Relaxed structures: AgZnGaTe3

Films of AgZnGaTe3 with (010) faces were cut to different thicknesses. Each has the bulk's composition, and bare surfaces. Indices refer to the conventional cell of the ordered crystal (Cm). The in-plane lattice was held at the bulk's, and all atoms relaxed.

The (010) surface of AgZnGaTe3 (Cm), 4.3 Å film, relaxed in HSE06:
12
Lattice="13.171 0.0064 0 -0.0095 6.3231 0 0 0 15.1679" pbc="T T F"
Te -0.005 4.382 6.197
Te 8.878 4.579 6.264
Te 4.303 4.644 6.369
Ga 11.001 3.446 7.184
Zn 2.156 3.424 7.282
Ag 6.605 3.383 7.29
Ag 0.024 0.219 7.878
Zn 8.747 0.266 7.885
Ga 4.42 0.281 7.984
Te 10.893 1.486 8.799
Te 2.297 1.414 8.904
Te 6.586 1.224 8.971

The (010) surface of AgZnGaTe3 (Cm), 4.3 Å film, relaxed in PBEsol:
12
Lattice="13.0165 0.0001 0 -0.0124 6.2146 0 0 0 15.1679" pbc="T T F"
Te 0.011 4.328 6.157
Te 8.728 4.496 6.279
Te 4.278 4.537 6.375
Ga 10.876 3.392 7.178
Ag 6.522 3.307 7.32
Zn 2.125 3.374 7.273
Ag 0.02 0.199 7.848
Zn 8.64 0.267 7.895
Ga 4.374 0.285 7.99
Te 10.793 1.43 8.793
Te 2.226 1.389 8.889
Te 6.525 1.22 9.011

The (010) surface of AgZnGaTe3 (Cm), 4.3 Å film, relaxed in r2SCAN:
12
Lattice="13.131 0.0034 0 -0.0109 6.2996 0 0 0 15.1679" pbc="T T F"
Te 0.003 4.36 6.178
Te 8.836 4.566 6.276
Te 4.294 4.617 6.382
Ga 10.969 3.436 7.179
Zn 2.145 3.417 7.279
Ag 6.586 3.367 7.32
Ag 0.025 0.216 7.848
Zn 8.716 0.269 7.889
Ga 4.409 0.284 7.989
Te 10.865 1.468 8.786
Te 2.276 1.415 8.892
Te 6.574 1.212 8.99

The (010) surface of AgZnGaTe3 (Cm), 6.5 Å film, relaxed in HSE06:
18
Lattice="13.171 0.0064 0 -0.0095 6.3231 0 0 0 17.3358" pbc="T T F"
Te 0.023 4.561 6.169
Te 8.935 4.819 6.329
Te 4.266 4.864 6.392
Zn 2.225 3.409 7.001
Ag 6.583 3.47 6.988
Ga 11.028 3.526 6.973
Te 6.578 1.294 8.668
Te 2.186 1.398 8.668
Te 10.934 1.521 8.668
Ag 13.137 5.913 8.668
Zn 8.635 6.007 8.668
Ga 4.395 6.153 8.668
Zn 2.225 3.409 10.335
Ag 6.583 3.47 10.348
Ga 11.028 3.526 10.363
Te 4.266 4.864 10.944
Te 8.935 4.819 11.006
Te 0.023 4.561 11.167

The (010) surface of AgZnGaTe3 (Cm), 6.5 Å film, relaxed in PBEsol:
18
Lattice="13.0165 0.0001 0 -0.0124 6.2146 0 0 0 17.3358" pbc="T T F"
Te 0.048 4.502 6.182
Te 8.826 4.755 6.348
Te 4.226 4.754 6.4
Ga 10.911 3.464 7.03
Zn 2.194 3.344 7.057
Ag 6.533 3.49 7.101
Te 2.089 1.323 8.668
Te 6.5 1.295 8.668
Te 10.801 1.413 8.668
Ag 12.924 5.716 8.668
Zn 8.519 5.896 8.668
Ga 4.325 6.043 8.668
Ag 6.533 3.49 10.235
Zn 2.194 3.344 10.278
Ga 10.911 3.464 10.305
Te 4.226 4.754 10.935
Te 8.826 4.755 10.988
Te 0.048 4.502 11.154

The (010) surface of AgZnGaTe3 (Cm), 6.5 Å film, relaxed in r2SCAN:
18
Lattice="13.131 0.0034 0 -0.0109 6.2996 0 0 0 17.3358" pbc="T T F"
Te 0.031 4.538 6.159
Te 8.91 4.806 6.338
Te 4.248 4.834 6.398
Zn 2.21 3.405 7.031
Ga 10.999 3.509 6.987
Ag 6.572 3.508 7.083
Te 6.564 1.277 8.668
Te 2.151 1.387 8.668
Te 10.905 1.493 8.668
Ag 13.088 5.822 8.668
Zn 8.614 5.976 8.668
Ga 4.367 6.134 8.668
Zn 2.21 3.405 10.305
Ag 6.572 3.508 10.253
Ga 10.999 3.509 10.349
Te 4.248 4.834 10.938
Te 8.91 4.806 10.998
Te 0.031 4.538 11.176

The (010) surface of AgZnGaTe3 (Cm), 8.7 Å film, relaxed in HSE06:
24
Lattice="13.171 0.0064 0 -0.0095 6.3231 0 0 0 19.5037" pbc="T T F"
Te -0.002 4.496 6.107
Te 8.962 4.823 6.289
Te 4.26 4.871 6.348
Ag 6.606 3.544 6.971
Zn 2.193 3.491 7.09
Ga 11.024 3.549 7.092
Ag 13.143 6.074 8.441
Zn 8.71 6.165 8.535
Ga 4.407 6.288 8.508
Te 6.59 1.391 8.674
Te 2.229 1.478 8.741
Te 10.924 1.553 8.771
Te 4.334 4.712 10.732
Te 0 4.549 10.829
Te 8.81 4.643 10.763
Zn 2.13 3.001 10.969
Ga 10.998 3.13 10.996
Ag 6.562 2.91 11.063
Zn 8.783 0.333 12.413
Ga 4.443 0.384 12.412
Ag 0.025 0.379 12.532
Te 2.381 1.659 13.215
Te 10.851 1.713 13.156
Te 6.588 1.338 13.397

The (010) surface of AgZnGaTe3 (Cm), 8.7 Å film, relaxed in PBEsol:
24
Lattice="13.0165 0.0001 0 -0.0124 6.2146 0 0 0 19.5037" pbc="T T F"
Te 0.026 4.441 6.111
Te 4.231 4.759 6.347
Te 8.839 4.77 6.333
Zn 2.173 3.428 7.128
Ag 6.545 3.532 7.058
Ga 10.91 3.517 7.155
Ag 12.951 5.912 8.434
Ga 4.35 6.162 8.515
Zn 8.597 6.056 8.579
Te 2.151 1.42 8.744
Te 6.516 1.396 8.698
Te 10.808 1.475 8.786
Te 4.294 4.583 10.717
Te 0.002 4.503 10.806
Te 8.653 4.527 10.76
Zn 2.095 2.949 10.925
Ga 10.864 3.055 10.989
Ag 6.449 2.805 11.07
Ga 4.408 0.41 12.348
Zn 8.687 0.321 12.375
Ag 0.043 0.424 12.446
Te 2.337 1.663 13.171
Te 10.745 1.652 13.157
Te 6.54 1.333 13.392

The (010) surface of AgZnGaTe3 (Cm), 8.7 Å film, relaxed in r2SCAN:
24
Lattice="13.131 0.0034 0 -0.0109 6.2996 0 0 0 19.5037" pbc="T T F"
Te 0.01 4.475 6.103
Te 8.932 4.819 6.305
Te 4.245 4.844 6.351
Ag 6.591 3.571 7.034
Zn 2.185 3.485 7.112
Ga 10.995 3.542 7.104
Ag 13.093 6.014 8.445
Ga 4.388 6.258 8.514
Zn 8.684 6.137 8.552
Te 6.575 1.383 8.67
Te 2.205 1.47 8.74
Te 10.893 1.53 8.769
Te 4.322 4.678 10.735
Te 0.004 4.531 10.834
Te 8.765 4.621 10.764
Zn 2.124 2.986 10.952
Ga 10.959 3.11 10.99
Ag 6.533 2.862 11.058
Zn 8.756 0.337 12.392
Ga 4.435 0.391 12.399
Ag 0.031 0.42 12.469
Te 2.372 1.667 13.199
Te 10.816 1.696 13.153
Te 6.581 1.327 13.401

The (010) surface of AgZnGaTe3 (Cm), 10.8 Å film, relaxed in HSE06:
30
Lattice="13.171 0.0064 0 -0.0095 6.3231 0 0 0 21.6715" pbc="T T F"
Te 0.015 4.522 6.073
Te 8.958 4.867 6.319
Te 4.264 4.919 6.405
Ag 6.601 3.568 6.953
Ga 11.035 3.592 7.046
Zn 2.21 3.502 7.056
Ag 13.146 6.073 8.422
Te 6.587 1.389 8.606
Zn 8.704 6.187 8.587
Ga 4.396 6.291 8.61
Te 2.21 1.486 8.689
Te 10.933 1.565 8.701
Zn 2.166 3.058 10.836
Ag 6.575 3.07 10.836
Ga 11.005 3.172 10.836
Te -0.004 4.598 10.836
Te 8.876 4.73 10.836
Te 4.298 4.758 10.836
Te 2.21 1.486 12.982
Te 10.933 1.565 12.971
Te 6.587 1.389 13.065
Zn 8.704 6.187 13.085
Ga 4.396 6.291 13.062
Ag 13.146 6.073 13.25
Zn 2.21 3.502 14.616
Ga 11.035 3.592 14.625
Ag 6.601 3.568 14.718
Te 4.264 4.919 15.267
Te 8.958 4.867 15.352
Te 0.015 4.522 15.598

The (010) surface of AgZnGaTe3 (Cm), 10.8 Å film, relaxed in PBEsol:
30
Lattice="13.0165 0.0001 0 -0.0124 6.2146 0 0 0 21.6715" pbc="T T F"
Te 0.05 4.475 6.089
Te 4.236 4.817 6.433
Te 8.834 4.804 6.363
Zn 2.186 3.45 7.119
Ag 6.543 3.56 7.078
Ga 10.928 3.564 7.114
Ag 12.955 5.903 8.436
Te 6.517 1.389 8.648
Zn 8.602 6.081 8.62
Ga 4.331 6.175 8.641
Te 2.126 1.432 8.71
Te 10.82 1.485 8.705
Zn 2.118 2.985 10.836
Ag 6.499 3.033 10.836
Ga 10.872 3.081 10.836
Te 0 4.538 10.836
Te 4.243 4.622 10.836
Te 8.747 4.642 10.836
Te 2.126 1.432 12.961
Te 6.517 1.389 13.024
Te 10.82 1.485 12.966
Ga 4.331 6.175 13.031
Zn 8.602 6.081 13.052
Ag 12.955 5.903 13.236
Zn 2.186 3.45 14.552
Ag 6.543 3.56 14.594
Ga 10.928 3.564 14.558
Te 4.236 4.817 15.239
Te 8.834 4.804 15.308
Te 0.05 4.475 15.583

The (010) surface of AgZnGaTe3 (Cm), 10.8 Å film, relaxed in r2SCAN:
30
Lattice="13.131 0.0034 0 -0.0109 6.2996 0 0 0 21.6715" pbc="T T F"
Te 0.028 4.497 6.063
Te 8.927 4.858 6.34
Te 4.251 4.893 6.416
Ag 6.588 3.6 7.049
Zn 2.2 3.501 7.084
Ga 11.009 3.587 7.061
Ag 13.099 6.009 8.414
Te 6.573 1.379 8.62
Zn 8.684 6.164 8.602
Ga 4.373 6.267 8.62
Te 2.183 1.48 8.695
Te 10.906 1.543 8.698
Zn 2.149 3.041 10.836
Ag 6.552 3.065 10.836
Ga 10.969 3.146 10.836
Te -0.001 4.583 10.836
Te 4.275 4.719 10.836
Te 8.842 4.713 10.836
Te 2.183 1.48 12.977
Te 10.906 1.543 12.974
Te 6.573 1.379 13.052
Zn 8.684 6.164 13.069
Ga 4.373 6.267 13.051
Ag 13.099 6.009 13.257
Zn 2.2 3.501 14.587
Ag 6.588 3.6 14.623
Ga 11.009 3.587 14.61
Te 4.251 4.893 15.255
Te 8.927 4.858 15.332
Te 0.028 4.497 15.609
